Relaxed structures from a DFT study of SiI2CH3 adsorbed on Si-terminated TaSi2(10-12)

They can include metastable forms and reference structures, such as a clean host or a free molecule. Learned potentials proposed many of the starting structures, and made any amorphous part.

A slab (CH3I2Si61Ta27), relaxed in rev-vdW-DF2 with the first 45 atoms held:
94
Lattice="14.3049 0 0 -4.6427 10.6756 0 0 0 25" pbc="T T F"
Si 10.787 1.638 6
Si 6.519 2.264 6.038
Si -0.298 5.197 6
Si 9.74 5.822 6.038
Si 2.923 8.755 6
Si -1.344 9.381 6.038
Si 13.721 0.529 6.488
Si 2.636 4.087 6.488
Si 5.857 7.646 6.488
Ta 8.317 0.564 6.88
Si 4.068 1.101 6.86
Ta 11.538 4.123 6.88
Si 7.289 4.66 6.86
Ta 0.454 7.681 6.88
Si 10.509 8.218 6.86
Ta 0.257 3.004 7.31
Ta 3.478 6.563 7.31
Ta 6.698 10.121 7.31
Ta 1.67 0.107 7.74
Ta 4.891 3.665 7.74
Ta 8.112 7.224 7.74
Si 9.069 3.049 7.759
Si -2.015 6.607 7.759
Si 1.205 10.166 7.759
Si 12.182 1.921 8.132
Si 1.098 5.48 8.132
Si 4.319 9.038 8.132
Si 6.761 2.045 8.581
Si 2.493 2.671 8.62
Si 9.981 5.604 8.581
Si 5.714 6.229 8.62
Si -1.103 9.162 8.581
Si 8.935 9.788 8.62
Si 9.695 0.936 9.069
Si -1.389 4.494 9.069
Si 1.831 8.053 9.069
Si 0.042 1.508 9.442
Si 3.263 5.067 9.442
Si 6.483 8.625 9.442
Ta 4.291 0.971 9.461
Ta 7.512 4.53 9.461
Ta 10.733 8.088 9.461
Ta 10.536 3.411 9.891
Ta -0.548 6.97 9.891
Ta 2.672 10.528 9.891
Ta 11.952 0.51 10.309
Si 5.041 3.436 10.315
Ta 0.866 4.072 10.302
Si 8.292 7.008 10.335
Ta 4.076 7.635 10.294
Si -2.819 10.557 10.311
Si 8.179 2.332 10.702
Si 11.391 5.898 10.713
Si 0.306 9.444 10.693
Si 12.782 3.08 11.165
Si 5.897 5.995 11.187
Si 1.694 6.639 11.165
Si 4.907 10.195 11.177
Si 2.706 2.46 11.263
Si 9.145 9.557 11.256
Si 5.644 1.358 11.714
Si 8.873 4.941 11.733
Si -2.226 8.48 11.715
Ta 0.291 1.402 12.024
Ta 3.505 4.965 12.022
Ta 6.705 8.515 12.016
Si 10.406 1.895 12.199
Si -0.667 5.465 12.186
Si 2.534 9.031 12.201
Ta 3.322 0.231 12.39
Ta 6.543 3.793 12.397
Ta 9.747 7.36 12.493
Ta 7.903 0.889 12.828
Ta 0.047 8.026 12.835
Si 1.137 3.82 12.943
Ta 11.158 4.451 12.861
Si 4.35 7.358 12.933
Si 12.199 0.207 12.965
Si 4.16 2.66 13.25
Si 7.234 6.238 13.205
Si -3.708 9.824 13.235
Si 12.736 2.553 13.541
Si 8.846 3.245 13.561
Si 1.691 6.21 13.566
Si -2.157 6.855 13.585
Si 4.857 9.718 13.584
Si 0.998 10.426 13.617
Si 10.874 4.75 15.405
I 9.236 6.872 15.554
H -1.585 6.05 16.467
I 9.523 2.921 16.64
C -2.181 5.171 16.757
H -1.502 4.311 16.874
H 11.63 5.365 17.719

A slab (CH3I2Si61Ta27), relaxed in rev-vdW-DF2 with the first 45 atoms held:
94
Lattice="14.3049 0 0 -4.6427 10.6756 0 0 0 25" pbc="T T F"
Si 10.787 1.638 6
Si 6.519 2.264 6.038
Si -0.298 5.197 6
Si 9.74 5.822 6.038
Si 2.923 8.755 6
Si -1.344 9.381 6.038
Si 13.721 0.529 6.488
Si 2.636 4.087 6.488
Si 5.857 7.646 6.488
Ta 8.317 0.564 6.88
Si 4.068 1.101 6.86
Ta 11.538 4.123 6.88
Si 7.289 4.66 6.86
Ta 0.454 7.681 6.88
Si 10.509 8.218 6.86
Ta 0.257 3.004 7.31
Ta 3.478 6.563 7.31
Ta 6.698 10.121 7.31
Ta 1.67 0.107 7.74
Ta 4.891 3.665 7.74
Ta 8.112 7.224 7.74
Si 9.069 3.049 7.759
Si -2.015 6.607 7.759
Si 1.205 10.166 7.759
Si 12.182 1.921 8.132
Si 1.098 5.48 8.132
Si 4.319 9.038 8.132
Si 6.761 2.045 8.581
Si 2.493 2.671 8.62
Si 9.981 5.604 8.581
Si 5.714 6.229 8.62
Si -1.103 9.162 8.581
Si 8.935 9.788 8.62
Si 9.695 0.936 9.069
Si -1.389 4.494 9.069
Si 1.831 8.053 9.069
Si 0.042 1.508 9.442
Si 3.263 5.067 9.442
Si 6.483 8.625 9.442
Ta 4.291 0.971 9.461
Ta 7.512 4.53 9.461
Ta 10.733 8.088 9.461
Ta 10.536 3.411 9.891
Ta -0.548 6.97 9.891
Ta 2.672 10.528 9.891
Ta 11.949 0.513 10.302
Si 5.072 3.453 10.337
Ta 0.856 4.078 10.295
Si 8.265 7 10.312
Ta 4.089 7.627 10.307
Si -2.825 10.553 10.313
Si 8.171 2.343 10.723
Si 11.391 5.884 10.691
Si 0.313 9.442 10.696
Si 2.674 2.439 11.186
Si 12.777 3.08 11.167
Si 1.686 6.639 11.174
Si 4.918 10.198 11.168
Si 5.927 5.997 11.26
Si 9.147 9.577 11.263
Si 5.654 1.381 11.736
Si 8.858 4.921 11.707
Si -2.22 8.476 11.719
Ta 0.282 1.409 12.022
Ta 3.483 4.957 12.018
Ta 6.734 8.519 12.024
Si 10.416 1.906 12.197
Si -0.687 5.478 12.202
Si 2.547 9.01 12.186
Ta 3.318 0.236 12.392
Ta 9.765 7.348 12.393
Ta 6.533 3.801 12.507
Ta 11.133 4.476 12.83
Ta 0.045 8.015 12.837
Si 12.215 0.267 12.945
Ta 7.936 0.884 12.875
Si 1.123 3.806 12.934
Si 4.343 7.321 12.961
Si 4.011 2.681 13.208
Si 7.384 6.261 13.24
Si -3.709 9.781 13.25
Si 4.879 9.668 13.545
Si 0.983 10.369 13.536
Si 12.778 2.659 13.571
Si 8.929 3.308 13.591
Si 1.644 6.169 13.579
Si -2.221 6.868 13.62
Si 7.699 1.153 15.441
I 5.999 3.261 15.54
H 1.274 10.423 16.497
I 9.714 2.062 16.722
C 6.954 0.015 16.753
H 2.909 9.765 16.784
H 6.979 0.478 17.748

A slab (CH3I2Si61Ta27), relaxed in rev-vdW-DF2 with the first 45 atoms held:
94
Lattice="14.3049 0 0 -4.6427 10.6756 0 0 0 25" pbc="T T F"
Si 10.787 1.638 6
Si 6.519 2.264 6.038
Si -0.298 5.197 6
Si 9.74 5.822 6.038
Si 2.923 8.755 6
Si -1.344 9.381 6.038
Si 13.721 0.529 6.488
Si 2.636 4.087 6.488
Si 5.857 7.646 6.488
Ta 8.317 0.564 6.88
Si 4.068 1.101 6.86
Ta 11.538 4.123 6.88
Si 7.289 4.66 6.86
Ta 0.454 7.681 6.88
Si 10.509 8.218 6.86
Ta 0.257 3.004 7.31
Ta 3.478 6.563 7.31
Ta 6.698 10.121 7.31
Ta 1.67 0.107 7.74
Ta 4.891 3.665 7.74
Ta 8.112 7.224 7.74
Si 9.069 3.049 7.759
Si -2.015 6.607 7.759
Si 1.205 10.166 7.759
Si 12.182 1.921 8.132
Si 1.098 5.48 8.132
Si 4.319 9.038 8.132
Si 6.761 2.045 8.581
Si 2.493 2.671 8.62
Si 9.981 5.604 8.581
Si 5.714 6.229 8.62
Si -1.103 9.162 8.581
Si 8.935 9.788 8.62
Si 9.695 0.936 9.069
Si -1.389 4.494 9.069
Si 1.831 8.053 9.069
Si 0.042 1.508 9.442
Si 3.263 5.067 9.442
Si 6.483 8.625 9.442
Ta 4.291 0.971 9.461
Ta 7.512 4.53 9.461
Ta 10.733 8.088 9.461
Ta 10.536 3.411 9.891
Ta -0.548 6.97 9.891
Ta 2.672 10.528 9.891
Ta 11.952 0.511 10.307
Si 5.039 3.436 10.313
Ta 0.865 4.071 10.302
Si 8.293 7.011 10.337
Ta 4.077 7.637 10.295
Si -2.82 10.558 10.312
Si 8.176 2.325 10.696
Si 11.392 5.901 10.724
Si 0.307 9.442 10.691
Si 12.781 3.082 11.168
Si 5.895 5.998 11.186
Si 1.693 6.639 11.168
Si 4.907 10.198 11.174
Si 2.706 2.46 11.263
Si 9.147 9.555 11.26
Si 5.644 1.359 11.719
Si 8.875 4.939 11.736
Si -2.226 8.479 11.707
Ta 0.292 1.402 12.024
Ta 3.503 4.967 12.022
Ta 6.704 8.515 12.017
Si 10.409 1.894 12.186
Si -0.669 5.465 12.198
Si 2.534 9.037 12.202
Ta 3.323 0.232 12.393
Ta 6.538 3.795 12.392
Ta 9.754 7.36 12.507
Ta 7.908 0.898 12.837
Ta 0.049 8.034 12.83
Si 1.132 3.825 12.945
Ta 11.156 4.443 12.876
Si 4.344 7.364 12.934
Si 12.207 0.203 12.961
Si 7.231 6.24 13.207
Si -3.7 9.821 13.239
Si 4.154 2.665 13.25
Si 12.74 2.549 13.546
Si 8.846 3.252 13.536
Si 1.692 6.215 13.572
Si -2.155 6.867 13.592
Si 4.864 9.727 13.579
Si 1 10.426 13.62
Si 10.915 4.714 15.443
I 9.221 6.826 15.538
H 9.124 3.325 16.505
I -1.375 5.622 16.726
H 10.754 2.655 16.797
C 10.163 3.585 16.76
H 10.192 4.054 17.753

A slab (CH3I2Si61Ta27), relaxed in rev-vdW-DF2 with the first 45 atoms held:
94
Lattice="14.3049 0 0 -4.6427 10.6756 0 0 0 25" pbc="T T F"
Si 10.787 1.638 6
Si 6.519 2.264 6.038
Si -0.298 5.197 6
Si 9.74 5.822 6.038
Si 2.923 8.755 6
Si -1.344 9.381 6.038
Si 13.721 0.529 6.488
Si 2.636 4.087 6.488
Si 5.857 7.646 6.488
Ta 8.317 0.564 6.88
Si 4.068 1.101 6.86
Ta 11.538 4.123 6.88
Si 7.289 4.66 6.86
Ta 0.454 7.681 6.88
Si 10.509 8.218 6.86
Ta 0.257 3.004 7.31
Ta 3.478 6.563 7.31
Ta 6.698 10.121 7.31
Ta 1.67 0.107 7.74
Ta 4.891 3.665 7.74
Ta 8.112 7.224 7.74
Si 9.069 3.049 7.759
Si -2.015 6.607 7.759
Si 1.205 10.166 7.759
Si 12.182 1.921 8.132
Si 1.098 5.48 8.132
Si 4.319 9.038 8.132
Si 6.761 2.045 8.581
Si 2.493 2.671 8.62
Si 9.981 5.604 8.581
Si 5.714 6.229 8.62
Si -1.103 9.162 8.581
Si 8.935 9.788 8.62
Si 9.695 0.936 9.069
Si -1.389 4.494 9.069
Si 1.831 8.053 9.069
Si 0.042 1.508 9.442
Si 3.263 5.067 9.442
Si 6.483 8.625 9.442
Ta 4.291 0.971 9.461
Ta 7.512 4.53 9.461
Ta 10.733 8.088 9.461
Ta 10.536 3.411 9.891
Ta -0.548 6.97 9.891
Ta 2.672 10.528 9.891
Ta 11.955 0.512 10.301
Si 5.047 3.441 10.309
Ta 0.864 4.07 10.295
Si 8.282 6.999 10.333
Ta 4.08 7.636 10.298
Si -2.808 10.571 10.309
Si 8.18 2.324 10.694
Si 11.393 5.889 10.703
Si 0.316 9.438 10.69
Si 12.766 3.086 11.164
Si 5.9 5.994 11.203
Si 1.693 6.641 11.167
Si 4.909 10.209 11.177
Si 2.709 2.462 11.25
Si 9.117 9.553 11.317
Si 5.658 1.366 11.711
Si 8.864 4.911 11.733
Si -2.231 8.457 11.753
Ta 0.286 1.442 11.992
Ta 3.504 4.965 12.022
Ta 6.702 8.52 12.017
Si 10.395 1.919 12.207
Si -0.667 5.474 12.185
Si 2.541 9.042 12.202
Ta 3.35 0.231 12.365
Ta 6.542 3.78 12.384
Ta 9.75 7.313 12.463
Ta 7.915 0.918 12.841
Ta 11.141 4.457 12.83
Ta 0.048 8.033 12.838
Si 12.203 0.261 12.942
Si 1.131 3.824 12.942
Si 4.339 7.381 12.939
Si 4.144 2.66 13.245
Si 7.263 6.219 13.193
Si -3.646 9.93 13.239
Si 12.796 2.648 13.574
Si 8.876 3.305 13.627
Si 1.689 6.21 13.567
Si -2.164 6.808 13.611
Si 4.879 9.747 13.583
Si 1.01 10.431 13.609
Si -3.959 9.697 15.549
I 9.185 7.424 15.643
H -1.761 8.817 16.256
I 13.472 0.709 16.596
C -2.43 9.608 16.627
H -1.901 10.573 16.573
H -2.703 9.405 17.672

A slab (CH3I2Si61Ta27), relaxed in rev-vdW-DF2 with the first 45 atoms held:
94
Lattice="14.3049 0 0 -4.6427 10.6756 0 0 0 25" pbc="T T F"
Si 10.787 1.638 6
Si 6.519 2.264 6.038
Si -0.298 5.197 6
Si 9.74 5.822 6.038
Si 2.923 8.755 6
Si -1.344 9.381 6.038
Si 13.721 0.529 6.488
Si 2.636 4.087 6.488
Si 5.857 7.646 6.488
Ta 8.317 0.564 6.88
Si 4.068 1.101 6.86
Ta 11.538 4.123 6.88
Si 7.289 4.66 6.86
Ta 0.454 7.681 6.88
Si 10.509 8.218 6.86
Ta 0.257 3.004 7.31
Ta 3.478 6.563 7.31
Ta 6.698 10.121 7.31
Ta 1.67 0.107 7.74
Ta 4.891 3.665 7.74
Ta 8.112 7.224 7.74
Si 9.069 3.049 7.759
Si -2.015 6.607 7.759
Si 1.205 10.166 7.759
Si 12.182 1.921 8.132
Si 1.098 5.48 8.132
Si 4.319 9.038 8.132
Si 6.761 2.045 8.581
Si 2.493 2.671 8.62
Si 9.981 5.604 8.581
Si 5.714 6.229 8.62
Si -1.103 9.162 8.581
Si 8.935 9.788 8.62
Si 9.695 0.936 9.069
Si -1.389 4.494 9.069
Si 1.831 8.053 9.069
Si 0.042 1.508 9.442
Si 3.263 5.067 9.442
Si 6.483 8.625 9.442
Ta 4.291 0.971 9.461
Ta 7.512 4.53 9.461
Ta 10.733 8.088 9.461
Ta 10.536 3.411 9.891
Ta -0.548 6.97 9.891
Ta 2.672 10.528 9.891
Ta 11.949 0.519 10.292
Si 5.045 3.441 10.315
Ta 0.868 4.077 10.305
Si 8.263 6.999 10.308
Ta 4.084 7.63 10.301
Si -2.816 10.57 10.313
Si 8.178 2.325 10.698
Si 11.4 5.894 10.694
Si 0.316 9.444 10.697
Si 12.794 3.105 11.145
Si 1.693 6.644 11.175
Si 9.142 9.579 11.246
Si 4.913 10.195 11.173
Si 2.702 2.464 11.263
Si 5.922 6.016 11.255
Si 5.651 1.362 11.717
Si 8.883 4.926 11.718
Si -2.205 8.498 11.688
Ta 0.276 1.41 12.034
Ta 3.51 4.971 12.027
Ta 6.726 8.516 12.023
Si 10.416 1.901 12.219
Si -0.676 5.492 12.212
Si 2.541 9.043 12.212
Ta 3.326 0.237 12.386
Ta 6.554 3.792 12.387
Ta 9.766 7.36 12.37
Ta 7.918 0.909 12.844
Ta 0.045 8.039 12.844
Si 12.219 0.207 12.901
Si 1.131 3.83 12.949
Ta 11.17 4.479 12.873
Si 4.35 7.376 12.944
Si 4.149 2.669 13.244
Si 7.367 6.222 13.239
Si -3.708 9.777 13.239
Si 12.708 2.524 13.583
Si 8.861 3.292 13.583
Si 1.69 6.218 13.576
Si -2.232 6.91 13.598
Si 4.895 9.751 13.579
Si 1.001 10.434 13.622
Si 11.623 4.578 15.43
H -0.245 4.914 15.87
I 12.2 1.965 16.211
C -1.174 5.234 16.367
H -1.201 6.335 16.378
I 9.713 5.224 16.937
H -1.177 4.87 17.403
